Relaxed point defects in LaOF (R-3m)

Each is one defect in a periodic cell, named by the atoms that it adds and removes. Nearby atoms may have rearranged, and its site needn't be the most stable one. Unless it was free, the lattice is the bulk crystal's, which may come from another functional.

One O vacancy (F22La22O21, charge +2), loosely relaxed in r2SCAN:
65
Lattice="8.0975 -7.0126 0 -8.0975 -2.3375 6.7411 -2.0244 -8.1814 -6.7411" pbc="T T T"
F -0.237 -9.205 -5.786
La 3.868 -13.899 -4.976
La 1.99 -10.466 -4.89
O -0.005 -11.73 -4.27
O 3.986 -11.644 -4.293
O 2.059 -8.142 -4.273
O -2.021 -10.373 -2.597
O -3.886 -7.084 -2.641
O -0.147 -7.093 -2.636
O 0.004 -14.03 -2.483
O -6.047 -10.501 -2.492
O 2.026 -10.496 -2.485
O 6.07 -10.537 -2.515
La 0.022 -11.685 -1.864
La 4.072 -11.683 -1.878
La -6.044 -8.176 -1.893
La 2.018 -8.188 -1.851
La 6.089 -8.177 -1.851
La -0.017 -4.687 -1.902
La -4.059 -11.67 -1.85
La -2.014 -8.183 -1.649
F 2.081 -12.868 -0.833
F -2.013 -12.85 -0.758
F -8.046 -9.326 -0.765
F 1.95 -5.875 -0.812
F -0.007 -2.392 -0.758
F -6.132 -12.791 -0.708
F -4.045 -9.336 -0.727
F 0.006 -9.348 -0.726
F 4.102 -9.335 -0.738
F -2.033 -5.844 -0.731
F -4.036 -11.678 0.746
F 0.029 -11.684 0.737
F 2.036 -8.196 0.745
F -6.017 -8.14 0.731
F -4.043 -4.657 0.741
F -0.014 -4.732 0.744
F 3.983 -4.65 0.726
F -2.003 -8.195 0.779
F -2.022 -15.42 0.921
F -1.79 -1.033 0.944
La -2.023 -12.839 1.832
La -7.91 -9.224 1.767
La 1.985 -5.893 1.85
La -6.035 -5.792 1.835
La -0.002 -2.552 1.793
La -4.006 -9.361 1.878
La 0.035 -9.365 1.876
La 4.072 -9.343 1.851
La -2.057 -5.868 1.884
O -8.058 -6.981 2.445
O -1.996 -10.538 2.501
O 2.063 -10.489 2.504
O -4.052 -7.019 2.487
O -0.019 -7.029 2.516
O 4.025 -6.985 2.452
O -2.02 -3.547 2.475
O -6.087 -5.828 4.244
O -4.046 -9.364 4.274
O 0.01 -9.352 4.286
O -2.047 -5.825 4.293
La -4.082 -7.007 4.876
La -0.005 -7.011 4.891
La -6.076 -3.499 4.888
F -2.053 -8.168 5.985

One O vacancy (F22La22O21), relaxed in r2SCAN:
65
Lattice="8.0975 -7.0126 0 -8.0975 -2.3375 6.7411 -2.0244 -8.1814 -6.7411" pbc="T T T"
F -0.009 -9.339 -5.98
La 4.014 -13.995 -4.902
La -2.022 -10.559 -4.901
La 2.019 -10.506 -4.896
O -0.002 -11.691 -4.262
O 4.041 -11.674 -4.267
O 2.033 -8.169 -4.263
O 0.004 -14.02 -2.482
O -6.066 -10.512 -2.487
O -2.02 -10.493 -2.499
O 2.024 -10.51 -2.491
O 6.073 -10.519 -2.488
O -4.029 -7.014 -2.507
O -0.018 -7.021 -2.505
La -4.045 -11.678 -1.855
La 0.001 -11.68 -1.857
La 4.054 -11.685 -1.859
La -6.062 -8.174 -1.859
La 2.021 -8.179 -1.853
La -0.003 -4.68 -1.861
La -2.022 -8.176 -1.797
La 6.076 -8.18 -1.844
F -6.073 -12.838 -0.759
F -2.022 -12.846 -0.757
F 2.033 -12.842 -0.768
F -8.084 -9.341 -0.757
F -4.04 -9.348 -0.752
F 4.049 -9.348 -0.756
F 2.016 -5.852 -0.769
F 0 -2.346 -0.755
F 0.002 -9.345 -0.743
F -2.035 -5.842 -0.75
F -6.031 -8.156 0.726
F 0.001 -4.716 0.729
F 4.013 -4.649 0.724
F -2.02 -15.2 0.759
F -4.042 -11.681 0.75
F 0.008 -11.683 0.751
F -2.015 -8.181 0.797
F 2.029 -8.181 0.754
F 6.088 -8.173 0.759
F -4.042 -4.668 0.754
La -2.021 -12.852 1.845
La -8.055 -9.321 1.835
La 4.057 -9.344 1.848
La -6.063 -5.834 1.846
La 2.022 -5.846 1.848
La 0.007 -9.351 1.862
La -4.039 -9.347 1.856
La -2.022 -5.846 1.859
O -2.018 -10.523 2.489
O 2.033 -10.514 2.485
O -8.086 -7.005 2.473
O -4.046 -7.006 2.488
O 0.007 -7.013 2.494
O 4.048 -7.003 2.473
O -2.02 -3.509 2.48
O -4.047 -9.35 4.259
O 0.004 -9.35 4.267
O -6.075 -5.839 4.257
O -2.022 -5.837 4.264
La -4.054 -7.007 4.891
La 0.002 -7.009 4.897
La -6.071 -3.504 4.894
F -2.033 -8.172 5.985

One O vacancy (F22La22O21, charge +1, atomic moments summing to 0.3 μB), loosely relaxed in r2SCAN:
65
Lattice="8.0975 -7.0126 0 -8.0975 -2.3375 6.7411 -2.0244 -8.1814 -6.7411" pbc="T T T"
F -0.08 -9.296 -5.923
La 3.967 -13.969 -4.928
La -2.021 -10.608 -4.916
La 2.008 -10.492 -4.894
O -0.01 -11.7 -4.267
O 4.018 -11.675 -4.277
O 2.036 -8.156 -4.268
O -3.976 -7.039 -2.55
O 0.004 -14.022 -2.482
O -6.058 -10.506 -2.491
O 2.025 -10.505 -2.488
O 6.071 -10.53 -2.503
O -2.022 -10.447 -2.531
O -0.062 -7.047 -2.547
La -4.056 -11.677 -1.852
La 0.011 -11.682 -1.858
La 4.06 -11.684 -1.861
La -6.059 -8.177 -1.87
La 6.086 -8.183 -1.851
La -0.008 -4.675 -1.875
La 2.021 -8.183 -1.849
La -2.019 -8.174 -1.746
F 2.05 -12.858 -0.789
F -2.019 -12.847 -0.76
F -8.071 -9.333 -0.759
F 4.071 -9.343 -0.75
F 1.989 -5.854 -0.778
F 0 -2.363 -0.756
F -6.096 -12.827 -0.735
F -4.046 -9.339 -0.74
F 0.001 -9.346 -0.739
F -2.025 -5.841 -0.74
F 0.016 -11.686 0.748
F -6.056 -8.167 0.746
F 4.03 -4.667 0.744
F -2.023 -15.269 0.808
F -4.041 -11.683 0.751
F -2.013 -8.185 0.755
F 2.033 -8.184 0.753
F 6.154 -8.138 0.813
F -4.043 -4.664 0.75
F -0.002 -4.685 0.754
La -2.021 -12.85 1.839
La -8.01 -9.292 1.813
La 4.063 -9.346 1.848
La -6.051 -5.819 1.844
La -4.028 -9.352 1.863
La 0.015 -9.353 1.865
La -2.036 -5.851 1.868
La 2.009 -5.86 1.852
O -2.013 -10.527 2.489
O 2.043 -10.503 2.49
O -8.075 -7.007 2.464
O -4.045 -7.014 2.484
O -0.006 -7.015 2.495
O 4.046 -6.992 2.467
O -2.009 -3.518 2.476
O -4.047 -9.357 4.265
O 0.007 -9.35 4.272
O -6.077 -5.836 4.251
O -2.033 -5.831 4.275
La -4.062 -7.009 4.885
La -0.002 -7.011 4.891
La -6.073 -3.5 4.891
F -2.038 -8.175 5.987
